Relaxed structures from a DFT study of interstitial O in amorphous InGaZnO4

They can include metastable forms and reference structures, such as a clean host or a free molecule. Learned potentials proposed many of the starting structures, and made any amorphous part.

A periodic cell (Ga24In24O97Zn24), relaxed in r2SCAN:
169
Lattice="12.8387 0 0 0 12.8387 0 0 0 12.8387" pbc="T T T"
O 12.721 9.401 0.126
In 12.468 12.703 0.058
O 2.451 6.044 0.151
Zn 3.613 10.346 0.349
O 6.642 3.738 0.443
O 9.824 6.504 0.427
In 6.571 12.289 0.398
Zn 11.29 2.848 0.541
O 10.005 9.644 0.498
O 7.249 9.988 0.485
In 8.519 8.178 0.618
In 0.886 7.69 0.671
In 1.563 2.373 0.845
Zn 9.308 11.453 0.809
Ga 5.167 2.747 0.874
O 2.858 8.502 0.984
O 2.566 11.869 0.968
O 4.985 6.198 1.064
O 5.34 0.981 1.158
O 12.479 1.574 1.508
Zn 8.371 3.598 1.473
O 1.191 11.795 1.52
O 11.134 11.928 1.503
Ga 3.425 5.233 1.611
O 5.039 11.134 1.562
Zn 11.647 10.01 1.661
Zn 10.902 5.984 1.964
O 10.451 4.021 2.057
O 1.891 4.06 2.11
O 7.949 12.193 2.055
Zn 4.047 12.695 2.131
O 12.764 6.696 2.277
O 4.552 3.695 2.439
O 2.502 1.289 2.477
In 6.458 9.961 2.536
O 7.739 8.204 2.583
Zn 6.099 6.76 2.673
O 7.596 5.231 2.8
Ga 3.193 8.172 2.83
Zn 11.582 0.419 2.881
O 7.52 2.348 2.853
O 2.87 6.337 3.066
O 4.98 8.459 3.149
Ga 8.256 0.723 3.241
Ga 1.584 12.641 3.171
O 1.756 9.086 3.484
O 11.37 9.362 3.473
O 10.079 1.392 3.625
In 0.763 5.252 3.613
O 10.137 6.653 3.602
In 2.976 2.892 3.675
Ga 10.613 3.196 3.691
In 6.276 3.82 3.689
Zn 9.438 8.433 3.653
Zn 0.041 8.166 3.759
O 3.092 11.986 4.033
Ga 8.759 5.664 4.182
O 0.117 12.825 4.163
O 12.313 3.637 4.271
O 5.388 5.74 4.324
O 6.243 10.502 4.517
O 9.33 3.973 4.808
O 4.356 2.019 4.942
O 2.299 4.425 4.875
Ga 3.581 5.816 4.925
Zn 2.252 10.286 4.893
O 8.22 12.697 4.851
O 0.096 6.721 5.023
Zn 5.106 8.993 5.136
O 9.125 9.429 5.228
Zn 4.165 0.098 5.406
O 3.493 7.56 5.441
In 11.084 10.024 5.518
Zn 9.793 0.654 5.707
Ga 7.13 11.507 5.725
O 6.656 3.779 5.761
O 8.17 6.372 5.788
O 0.586 10.396 5.966
O 10.882 11.993 6.037
O 3.729 10.062 6.187
In 12.534 3.208 6.305
Ga 8.38 3.308 6.262
In 0.034 12.431 6.287
In 6.148 6.118 6.396
O 5.847 12.74 6.426
O 10.722 2.271 6.501
O 6.178 8.235 6.603
Zn 8.106 8.652 6.61
O 0.732 1.489 6.686
In 4.741 3.13 6.655
O 4.21 5.144 6.68
Ga 12.603 6.715 6.788
O 8.367 1.572 7.003
O 2.88 12.73 6.994
O 11.602 8.759 7.132
O 0.514 4.859 7.187
In 3.118 8.171 7.333
Zn 9.264 6.031 7.402
O 7.57 10.631 7.356
Ga 6.764 0.901 7.683
O 1.056 7.71 7.69
Ga 3.393 11.13 7.659
O 3.031 2.803 7.828
O 11.16 6.085 7.814
Ga 2.082 1.268 7.911
O 8.715 4.204 7.851
Ga 0.344 9.701 7.867
O 5.941 2.458 8.187
In 2.23 4.63 8.336
O 8.846 7.745 8.264
Zn 6.02 9.616 8.253
O 12.632 11.497 8.26
O 2.209 9.894 8.412
In 9.98 2.204 8.46
O 6.231 5.889 8.571
O 2.981 6.449 8.831
O 4.593 8.43 8.907
Zn 10.639 8.559 8.851
O 4.693 11.09 8.925
O 11.906 3.118 9.038
Ga 11.788 4.973 9.146
O 7.092 0.072 9.283
In 6.98 3.932 9.32
In 8.308 11.26 9.328
O 10.086 0.258 9.378
Ga 4.745 6.634 9.374
O 1.337 0.783 9.505
Ga 11.399 11.788 9.55
Ga 1.155 7.508 9.625
O 10.141 10.38 9.623
O 0.567 5.724 9.731
O 12.719 8.922 9.704
O 7.194 9.512 10.028
O 8.671 2.66 10.055
Zn 5.347 12.557 10.083
In 8.056 7.431 10.16
Zn 3.597 9.756 10.159
O 2.183 3.617 10.347
O 3.947 1.006 10.58
In 0.195 2.196 10.625
O 10.705 5.125 10.637
O 5.358 3.819 10.682
O 7.787 5.347 10.789
O 10.112 7.967 10.809
Ga 2.403 0.025 10.902
Ga 3.841 2.856 10.919
O 2.115 8.121 11.098
O 2.437 11.065 11.127
O 4.602 6.42 11.16
Zn 0.804 9.972 11.236
Zn 9.205 4.136 11.343
O 12.08 11.369 11.253
In 9.36 1.163 11.36
Zn 10.915 9.683 11.589
O 5.713 11.45 11.582
O 11.425 1.299 11.671
In 1.214 5.075 11.656
Ga 6.316 9.623 11.727
Ga 10.88 6.578 11.755
O 4.52 9.131 11.887
O 7.074 7.641 12.019
O 1.342 0.929 12.118
O 8.468 12.356 12.099
In 6.12 5.436 12.182
O 12.622 6.524 12.216
Ga 3.598 7.505 12.274
O 0.163 3.468 12.384
O 9.404 2.849 12.766
O 3.546 3.048 12.789

A periodic cell (Ga24In24O97Zn24), relaxed in HSE06:
169
Lattice="12.8387 0 0 0 12.8387 0 0 0 12.8387" pbc="T T T"
O 2.459 6.041 0.123
O 12.722 9.393 0.148
In 12.47 12.714 0.08
O 6.643 3.737 0.427
O 9.849 6.572 0.444
Zn 3.608 10.319 0.381
In 6.585 12.274 0.403
Zn 11.3 2.854 0.543
O 9.989 9.687 0.534
O 7.23 9.99 0.492
In 8.516 8.216 0.624
In 0.878 7.684 0.679
In 1.572 2.373 0.838
Ga 5.187 2.733 0.875
Zn 9.326 11.509 0.861
O 2.848 8.479 0.973
O 2.552 11.86 0.965
O 5.362 0.969 1.145
O 5.003 6.166 1.054
O 12.498 1.586 1.513
Zn 8.372 3.586 1.459
O 1.218 11.812 1.524
O 11.163 11.941 1.531
Ga 3.438 5.232 1.589
O 5.038 11.126 1.555
Zn 11.646 10.017 1.685
Zn 10.891 5.989 1.98
O 10.462 4.024 2.062
O 1.92 4.054 2.083
O 7.93 12.181 2.093
Zn 4.05 12.694 2.102
O 12.778 6.677 2.273
O 4.584 3.679 2.439
O 2.515 1.295 2.465
In 6.445 9.961 2.539
O 7.734 8.216 2.575
Zn 6.104 6.764 2.661
O 7.525 2.348 2.846
O 7.619 5.232 2.804
Ga 3.191 8.155 2.824
Zn 11.602 0.443 2.902
O 2.888 6.324 3.045
O 4.97 8.46 3.142
Ga 1.598 12.661 3.175
Ga 8.248 0.724 3.255
O 1.76 9.059 3.49
O 11.383 9.351 3.503
O 10.076 1.401 3.628
In 0.79 5.223 3.577
O 10.133 6.656 3.618
In 3.018 2.884 3.652
Ga 10.61 3.202 3.691
In 6.303 3.837 3.672
Zn 9.429 8.433 3.66
Zn 0.043 8.137 3.784
O 3.09 11.987 4.032
O 0.148 0.035 4.175
Ga 8.767 5.658 4.194
O 12.318 3.633 4.258
O 5.407 5.745 4.309
O 6.238 10.491 4.514
O 9.338 3.971 4.817
O 2.326 4.411 4.824
Ga 3.602 5.799 4.907
Zn 2.241 10.288 4.884
O 8.21 12.707 4.865
O 4.326 2 4.964
O 0.125 6.657 5.008
Zn 5.097 8.98 5.139
O 9.111 9.426 5.23
Zn 4.153 0.087 5.428
O 3.486 7.532 5.447
In 11.049 10.046 5.522
Zn 9.791 0.673 5.713
O 6.657 3.755 5.73
Ga 7.12 11.503 5.715
O 8.17 6.35 5.8
O 0.59 10.423 5.971
O 10.896 12.018 5.988
O 3.712 10.035 6.19
In 12.558 3.158 6.261
Ga 8.37 3.322 6.266
In 0.031 12.43 6.287
In 6.148 6.108 6.388
O 5.859 12.742 6.426
O 10.745 2.28 6.525
In 4.747 3.119 6.645
O 4.239 5.118 6.638
O 6.182 8.212 6.595
Zn 8.107 8.634 6.618
O 0.745 1.467 6.706
Ga 12.733 6.505 6.773
O 8.383 1.588 7.003
O 2.89 12.71 7.025
O 0.609 4.755 7.156
O 11.537 8.924 7.195
In 3.066 8.143 7.319
O 7.546 10.608 7.341
Zn 9.303 6.032 7.396
Ga 6.781 0.908 7.67
O 11.219 6.004 7.746
O 1.005 7.676 7.678
Ga 3.363 11.091 7.661
O 3.063 2.776 7.848
Ga 2.095 1.254 7.924
O 8.714 4.21 7.85
Ga 0.297 9.738 7.866
O 5.967 2.47 8.161
Zn 5.979 9.58 8.232
O 8.864 7.725 8.288
O 12.618 11.541 8.279
In 2.252 4.575 8.39
O 2.166 9.86 8.39
In 9.98 2.238 8.462
O 6.202 5.86 8.546
O 2.977 6.408 8.792
O 4.544 8.405 8.872
Zn 10.613 8.634 8.877
O 4.663 11.06 8.924
O 11.879 3.141 9.109
Ga 11.756 4.984 9.186
O 7.087 0.052 9.258
In 6.969 3.941 9.312
Ga 4.729 6.62 9.346
In 8.241 11.216 9.293
O 10.125 0.338 9.405
O 1.338 0.816 9.523
Ga 1.107 7.516 9.61
Ga 11.379 11.828 9.563
O 0.555 5.718 9.723
O 12.703 8.935 9.712
O 10.09 10.452 9.657
O 7.165 9.482 10.007
O 8.661 2.683 10.052
Zn 5.335 12.529 10.074
In 8.072 7.439 10.18
Zn 3.563 9.735 10.154
O 2.2 3.622 10.369
O 3.942 0.991 10.587
In 0.176 2.186 10.645
O 10.654 5.215 10.631
O 5.353 3.814 10.674
O 7.754 5.369 10.781
O 10.103 8.025 10.837
Ga 2.39 0.027 10.906
Ga 3.85 2.838 10.931
O 2.12 8.114 11.049
O 4.62 6.442 11.14
O 2.406 11.07 11.101
Zn 0.774 9.981 11.239
Zn 9.188 4.168 11.325
O 12.058 11.389 11.271
In 9.37 1.196 11.356
In 1.211 5.08 11.647
Zn 10.875 9.745 11.621
O 5.779 11.445 11.564
O 11.427 1.308 11.715
Ga 6.31 9.61 11.728
Ga 10.887 6.64 11.771
O 4.507 9.138 11.882
O 7.095 7.667 12.021
O 1.337 0.927 12.128
In 6.098 5.419 12.164
O 12.635 6.539 12.196
Ga 3.574 7.51 12.23
O 8.484 12.448 12.186
O 0.18 3.475 12.376
O 9.421 2.891 12.746
O 3.565 3.026 12.795

A periodic cell (Ga24In24O97Zn24, charge -1, net moment 1 μB), relaxed in r2SCAN:
169
Lattice="12.8387 0 0 0 12.8387 0 0 0 12.8387" pbc="T T T"
O 2.399 6.069 0.173
O 12.62 9.391 0.154
In 12.67 12.579 0.158
In 6.597 12.298 0.328
Zn 3.141 10.562 0.434
O 6.703 3.843 0.533
O 9.749 6.555 0.492
O 7.091 10.034 0.525
Zn 11.324 2.744 0.62
O 9.92 9.719 0.559
In 0.808 7.691 0.704
In 8.456 8.252 0.655
In 1.614 2.379 0.842
Ga 5.197 2.828 0.798
Zn 9.369 11.581 0.873
O 2.754 8.562 0.995
O 5.44 1.056 1.078
O 4.967 6.231 1.155
O 1.55 11.652 1.297
Zn 8.42 3.598 1.546
O 4.773 11.216 1.461
O 12.594 1.51 1.574
Ga 3.41 5.24 1.617
O 11.196 11.928 1.555
Zn 11.59 9.992 1.728
Zn 10.866 5.998 1.994
O 7.918 12.254 2.041
O 1.914 4.028 2.13
O 10.46 4.018 2.108
Zn 4.217 0.026 2.196
O 12.732 6.679 2.322
O 2.639 1.217 2.41
O 4.569 3.678 2.432
In 6.236 10.002 2.49
O 7.613 8.252 2.596
Zn 6.082 6.796 2.741
Ga 3.099 8.175 2.831
O 7.553 2.37 2.933
O 7.589 5.246 2.851
Ga 1.72 12.416 2.949
Zn 11.681 0.398 2.97
O 2.829 6.338 3.069
O 4.871 8.497 3.176
Ga 8.273 0.729 3.276
O 1.672 9.084 3.508
O 11.3 9.336 3.528
O 10.122 1.383 3.636
In 0.788 5.219 3.612
O 10.078 6.718 3.61
In 3.013 2.836 3.676
Ga 10.627 3.195 3.745
In 6.261 3.834 3.723
Zn 9.303 8.468 3.678
Zn 12.808 8.137 3.833
O 3.188 11.925 4.018
O 0.329 12.696 4.057
Ga 8.752 5.678 4.219
O 12.337 3.614 4.312
O 5.383 5.77 4.356
O 6.152 10.555 4.483
O 9.336 3.998 4.837
O 2.354 4.397 4.856
Zn 2.264 10.257 4.91
O 8.229 12.676 4.873
O 4.388 2.022 4.99
Ga 3.584 5.82 4.957
O 0.071 6.639 5.032
Zn 5.062 9 5.152
O 8.98 9.518 5.222
Zn 4.169 0.078 5.424
O 3.41 7.558 5.458
In 10.964 10.043 5.54
Zn 9.797 0.693 5.736
Ga 7.131 11.459 5.719
O 6.646 3.813 5.805
O 8.183 6.394 5.83
O 10.955 12.059 5.805
O 0.607 10.314 5.987
O 3.702 10.018 6.249
In 0.111 12.345 6.179
Ga 8.377 3.339 6.29
In 12.557 3.187 6.353
O 5.854 12.718 6.436
O 10.695 2.347 6.518
In 6.169 6.127 6.462
O 6.158 8.243 6.588
O 0.621 1.407 6.722
In 4.707 3.161 6.748
O 4.235 5.2 6.725
Zn 8.098 8.661 6.671
Ga 12.739 6.484 6.805
O 8.379 1.587 6.996
O 2.813 12.665 6.971
O 0.669 4.782 7.203
O 11.431 8.93 7.213
Zn 9.31 6.047 7.419
In 3.084 8.129 7.38
O 7.513 10.6 7.392
O 0.952 7.746 7.648
Ga 6.782 0.901 7.661
O 2.895 2.732 7.684
Ga 3.326 11.089 7.698
O 11.212 5.96 7.76
Ga 2.004 1.193 7.905
O 8.709 4.223 7.889
Ga 0.261 9.681 7.86
O 5.979 2.455 8.21
O 12.574 11.494 8.218
O 8.866 7.748 8.289
Zn 5.937 9.528 8.272
In 9.971 2.254 8.485
In 2.294 4.54 8.513
O 2.157 9.871 8.504
O 6.345 6.009 8.665
O 2.799 6.514 8.886
O 4.557 8.3 8.943
Zn 10.588 8.637 8.946
O 4.628 11.066 8.967
O 11.882 3.126 9.115
Ga 11.722 4.971 9.238
O 7.099 0.078 9.265
O 10.183 0.353 9.415
In 6.966 3.97 9.358
Ga 4.625 6.373 9.424
In 8.2 11.208 9.412
O 1.311 0.707 9.524
O 4.305 4.343 9.451
Ga 1.126 7.494 9.608
Ga 11.416 11.817 9.57
O 12.663 8.894 9.714
O 10.087 10.464 9.725
O 0.481 5.737 9.799
O 7.113 9.454 10.042
Zn 5.321 12.612 10.028
O 8.675 2.67 10.102
In 7.937 7.391 10.125
Zn 3.561 9.724 10.188
O 1.967 3.504 10.432
O 3.953 1.095 10.513
In 0.182 2.157 10.689
O 10.606 5.174 10.676
Ga 3.846 3.005 10.816
Ga 2.451 0.067 10.89
O 7.78 5.367 10.871
O 10.014 8.023 10.873
O 5.671 3.588 11.063
O 2.018 8.156 11.136
Zn 0.768 9.932 11.231
O 4.588 6.433 11.256
O 2.453 11.115 11.334
O 12.132 11.36 11.262
In 9.449 1.158 11.375
Zn 9.163 4.117 11.427
O 5.817 11.487 11.477
In 1.108 5.072 11.723
Ga 6.202 9.622 11.74
Zn 10.857 9.741 11.653
O 11.497 1.217 11.81
Ga 10.78 6.627 11.799
O 4.421 9.196 11.919
O 1.432 0.938 12.149
O 7.032 7.677 12.065
O 8.52 12.355 12.103
In 6.177 5.589 12.317
O 12.511 6.501 12.304
Ga 3.525 7.571 12.273
O 0.12 3.453 12.484
O 3.568 3.147 12.738
O 9.435 2.813 12.823

A periodic cell (Ga24In24O97Zn24, charge -1, net moment 1 μB), relaxed in HSE06:
169
Lattice="12.8387 0 0 0 12.8387 0 0 0 12.8387" pbc="T T T"
O 2.408 6.066 0.15
O 12.625 9.373 0.171
In 12.669 12.593 0.166
In 6.623 12.311 0.335
Zn 3.12 10.563 0.441
O 6.701 3.866 0.519
O 9.777 6.612 0.502
O 7.076 10.041 0.536
Zn 11.334 2.762 0.621
O 9.909 9.752 0.581
In 0.808 7.68 0.717
In 8.459 8.281 0.669
In 1.615 2.381 0.841
Ga 5.214 2.837 0.792
Zn 9.379 11.62 0.918
O 2.745 8.548 0.985
O 5.461 1.065 1.051
O 4.974 6.218 1.148
O 1.54 11.672 1.311
Zn 8.419 3.584 1.522
O 4.759 11.221 1.46
O 12.603 1.523 1.575
Ga 3.413 5.248 1.604
O 11.218 11.935 1.568
Zn 11.594 10 1.74
Zn 10.854 5.999 2.009
Zn 4.209 0.049 2.14
O 1.936 4.026 2.116
O 10.459 4.016 2.118
O 7.899 12.248 2.077
O 12.743 6.66 2.322
O 2.644 1.224 2.409
O 4.589 3.669 2.431
In 6.219 10.01 2.486
O 7.614 8.268 2.591
Zn 6.084 6.801 2.737
Ga 3.101 8.168 2.822
O 7.556 2.372 2.924
O 7.603 5.256 2.866
Zn 11.691 0.416 2.974
Ga 1.718 12.433 2.963
O 2.836 6.334 3.055
O 4.867 8.503 3.166
Ga 8.266 0.733 3.291
O 1.682 9.065 3.515
O 11.319 9.327 3.544
O 10.12 1.386 3.643
In 0.796 5.205 3.603
O 10.076 6.71 3.629
In 3.036 2.842 3.659
In 6.281 3.852 3.701
Zn 9.3 8.458 3.682
Ga 10.621 3.196 3.751
Zn 12.82 8.115 3.846
O 3.162 11.924 4.035
O 0.329 12.715 4.07
Ga 8.759 5.667 4.239
O 12.338 3.61 4.305
O 5.386 5.769 4.345
O 6.159 10.539 4.475
O 2.358 4.392 4.825
O 9.341 3.987 4.854
Ga 3.59 5.81 4.946
Zn 2.259 10.262 4.91
O 8.222 12.682 4.886
O 4.345 2.013 5.006
O 0.083 6.604 5.033
Zn 5.059 8.99 5.151
O 8.998 9.488 5.235
Zn 4.143 0.079 5.441
O 3.412 7.539 5.462
In 10.957 10.04 5.538
Zn 9.805 0.692 5.739
Ga 7.108 11.467 5.708
O 6.635 3.791 5.771
O 8.175 6.37 5.845
O 10.951 12.046 5.809
O 0.615 10.335 6.001
In 0.093 12.344 6.186
In 12.582 3.156 6.323
Ga 8.351 3.342 6.29
O 3.698 9.996 6.256
O 5.859 12.73 6.427
O 10.735 2.325 6.538
In 6.156 6.111 6.451
O 6.156 8.216 6.579
O 0.649 1.389 6.714
In 4.693 3.151 6.737
O 4.24 5.174 6.694
Zn 8.088 8.635 6.666
Ga 12.761 6.439 6.804
O 8.391 1.597 6.993
O 2.843 12.656 7.017
O 0.664 4.735 7.215
O 11.43 8.969 7.22
Zn 9.315 6.046 7.433
In 3.066 8.105 7.371
O 7.485 10.577 7.364
Ga 6.79 0.911 7.647
O 0.943 7.727 7.641
O 2.902 2.721 7.706
Ga 3.324 11.06 7.705
O 11.225 5.953 7.756
Ga 2.011 1.183 7.918
O 8.707 4.219 7.88
Ga 0.257 9.694 7.861
O 5.993 2.47 8.177
O 12.568 11.503 8.233
O 8.866 7.743 8.313
Zn 5.909 9.482 8.262
In 9.981 2.271 8.48
In 2.282 4.511 8.533
O 2.147 9.849 8.494
O 6.306 5.956 8.623
O 2.792 6.48 8.863
O 4.531 8.265 8.92
Zn 10.589 8.668 8.947
O 4.618 11.031 8.978
O 7.095 0.052 9.231
O 11.856 3.144 9.174
Ga 11.721 4.984 9.247
In 6.969 3.978 9.332
In 8.156 11.165 9.339
O 10.224 0.404 9.437
Ga 4.614 6.346 9.412
O 1.302 0.722 9.536
O 4.278 4.329 9.493
Ga 1.125 7.492 9.592
Ga 11.401 11.83 9.574
O 12.667 8.893 9.707
O 10.048 10.503 9.705
O 0.481 5.741 9.807
O 7.1 9.438 10.039
Zn 5.319 12.585 10.026
O 8.677 2.683 10.088
In 7.98 7.417 10.165
Zn 3.537 9.694 10.186
O 1.949 3.495 10.444
O 3.942 1.073 10.512
In 0.174 2.16 10.702
O 10.589 5.242 10.663
Ga 3.83 2.979 10.819
O 7.759 5.392 10.847
Ga 2.433 0.064 10.894
O 10.027 8.064 10.892
O 5.67 3.576 11.013
O 2.039 8.159 11.1
O 4.612 6.452 11.245
Zn 0.748 9.925 11.234
O 2.432 11.115 11.338
O 12.103 11.36 11.274
In 9.468 1.191 11.37
Zn 9.164 4.146 11.386
O 5.869 11.497 11.481
In 1.109 5.072 11.72
Ga 6.199 9.634 11.746
Zn 10.835 9.779 11.676
O 11.507 1.223 11.831
Ga 10.8 6.666 11.811
O 4.424 9.196 11.914
O 7.061 7.687 12.081
O 1.429 0.94 12.159
O 8.539 12.454 12.191
In 6.181 5.604 12.308
O 12.53 6.507 12.299
Ga 3.521 7.573 12.251
O 0.135 3.461 12.49
O 3.584 3.131 12.732
O 9.457 2.859 12.793

A periodic cell (Ga24In24O97Zn24, charge -1, net moment 1 μB), relaxed in HSE06:
169
Lattice="12.8387 0 0 0 12.8387 0 0 0 12.8387" pbc="T T T"
O 2.408 6.066 0.15
O 12.627 9.374 0.172
In 12.671 12.593 0.168
In 6.634 12.309 0.328
Zn 3.117 10.559 0.444
O 6.708 3.876 0.515
O 9.777 6.614 0.503
O 7.075 10.042 0.539
Zn 11.335 2.762 0.62
O 9.909 9.753 0.586
In 0.808 7.679 0.718
In 8.46 8.283 0.674
In 1.614 2.383 0.841
Ga 5.221 2.846 0.778
Zn 9.385 11.622 0.924
O 5.469 1.072 1.018
O 2.744 8.547 0.986
O 4.975 6.221 1.149
O 1.543 11.672 1.314
Zn 8.424 3.587 1.521
O 4.757 11.228 1.456
O 12.605 1.525 1.576
Ga 3.416 5.247 1.602
O 11.223 11.935 1.572
Zn 11.597 10 1.744
Zn 10.855 5.999 2.01
Zn 4.204 0.067 2.092
O 1.94 4.023 2.117
O 10.457 4.017 2.118
O 7.9 12.248 2.078
O 12.743 6.657 2.323
O 2.648 1.22 2.407
O 4.595 3.666 2.426
In 6.216 10.016 2.487
O 7.612 8.27 2.594
Zn 6.085 6.806 2.738
Ga 3.1 8.165 2.825
O 7.556 2.371 2.919
O 7.604 5.259 2.865
Zn 11.695 0.419 2.976
Ga 1.724 12.426 2.97
O 2.838 6.332 3.054
O 4.865 8.506 3.166
Ga 8.266 0.734 3.291
O 1.679 9.06 3.517
O 11.319 9.326 3.546
O 10.12 1.386 3.643
In 0.799 5.202 3.602
O 10.077 6.712 3.629
In 3.042 2.841 3.656
In 6.284 3.854 3.697
Zn 9.299 8.46 3.684
Ga 10.621 3.196 3.751
Zn 12.818 8.111 3.847
O 3.151 11.909 4.051
O 0.332 12.719 4.072
Ga 8.76 5.669 4.239
O 12.339 3.608 4.303
O 5.387 5.769 4.345
O 6.159 10.538 4.477
O 2.361 4.389 4.824
O 9.341 3.988 4.852
Ga 3.591 5.807 4.946
Zn 2.256 10.257 4.915
O 8.221 12.683 4.886
O 4.343 2.006 5.006
O 0.085 6.6 5.034
Zn 5.058 8.99 5.152
O 8.999 9.491 5.237
Zn 4.14 0.073 5.438
O 3.412 7.536 5.462
In 10.96 10.041 5.54
Zn 9.805 0.691 5.74
Ga 7.107 11.468 5.709
O 6.635 3.788 5.768
O 8.175 6.37 5.845
O 10.953 12.047 5.812
O 0.612 10.333 6.003
In 0.096 12.344 6.186
In 12.582 3.155 6.321
Ga 8.351 3.342 6.288
O 3.698 9.989 6.263
O 5.857 12.73 6.427
O 10.734 2.328 6.536
In 6.157 6.109 6.451
O 6.157 8.214 6.578
O 0.647 1.389 6.719
In 4.694 3.146 6.733
O 4.241 5.17 6.693
Zn 8.089 8.636 6.667
Ga 12.763 6.435 6.805
O 8.391 1.597 6.992
O 2.839 12.653 7.019
O 0.668 4.732 7.213
O 11.429 8.97 7.224
Zn 9.317 6.046 7.431
In 3.065 8.103 7.371
O 7.482 10.576 7.365
Ga 6.79 0.911 7.646
O 0.942 7.726 7.641
O 2.906 2.718 7.71
Ga 3.322 11.058 7.707
O 11.226 5.948 7.753
Ga 2.011 1.181 7.92
O 8.705 4.22 7.878
Ga 0.256 9.694 7.864
O 5.993 2.47 8.176
O 12.569 11.503 8.235
O 8.868 7.742 8.313
Zn 5.907 9.48 8.259
In 9.981 2.273 8.479
In 2.285 4.509 8.531
O 2.145 9.847 8.497
O 6.305 5.955 8.623
O 2.793 6.478 8.863
O 4.53 8.265 8.92
Zn 10.587 8.673 8.95
O 4.617 11.031 8.98
O 7.095 0.053 9.231
O 11.854 3.145 9.177
Ga 11.719 4.985 9.249
In 6.968 3.978 9.332
In 8.147 11.162 9.343
O 10.23 0.411 9.438
Ga 4.615 6.347 9.413
O 1.302 0.721 9.539
O 4.28 4.329 9.497
Ga 1.125 7.491 9.592
Ga 11.4 11.831 9.575
O 12.666 8.893 9.709
O 10.044 10.507 9.704
O 0.48 5.742 9.807
O 7.098 9.43 10.036
Zn 5.319 12.585 10.026
O 8.677 2.684 10.088
In 7.983 7.416 10.164
Zn 3.538 9.693 10.187
O 1.949 3.495 10.442
O 3.942 1.071 10.514
In 0.174 2.16 10.702
O 10.585 5.247 10.662
Ga 3.83 2.978 10.819
O 7.757 5.393 10.845
Ga 2.433 0.063 10.895
O 10.027 8.069 10.895
O 5.672 3.572 11.017
O 2.039 8.159 11.1
O 4.614 6.455 11.245
Zn 0.748 9.926 11.233
O 2.433 11.115 11.34
O 12.103 11.359 11.275
In 9.472 1.193 11.367
Zn 9.163 4.148 11.385
O 5.89 11.492 11.47
In 1.109 5.073 11.718
Ga 6.202 9.628 11.746
Zn 10.838 9.78 11.682
O 11.511 1.224 11.834
Ga 10.8 6.669 11.812
O 4.425 9.198 11.916
O 7.064 7.689 12.083
O 1.432 0.94 12.161
O 8.55 12.455 12.194
In 6.184 5.613 12.309
O 12.53 6.507 12.299
Ga 3.52 7.574 12.252
O 0.136 3.463 12.489
O 3.583 3.137 12.731
O 9.459 2.861 12.791
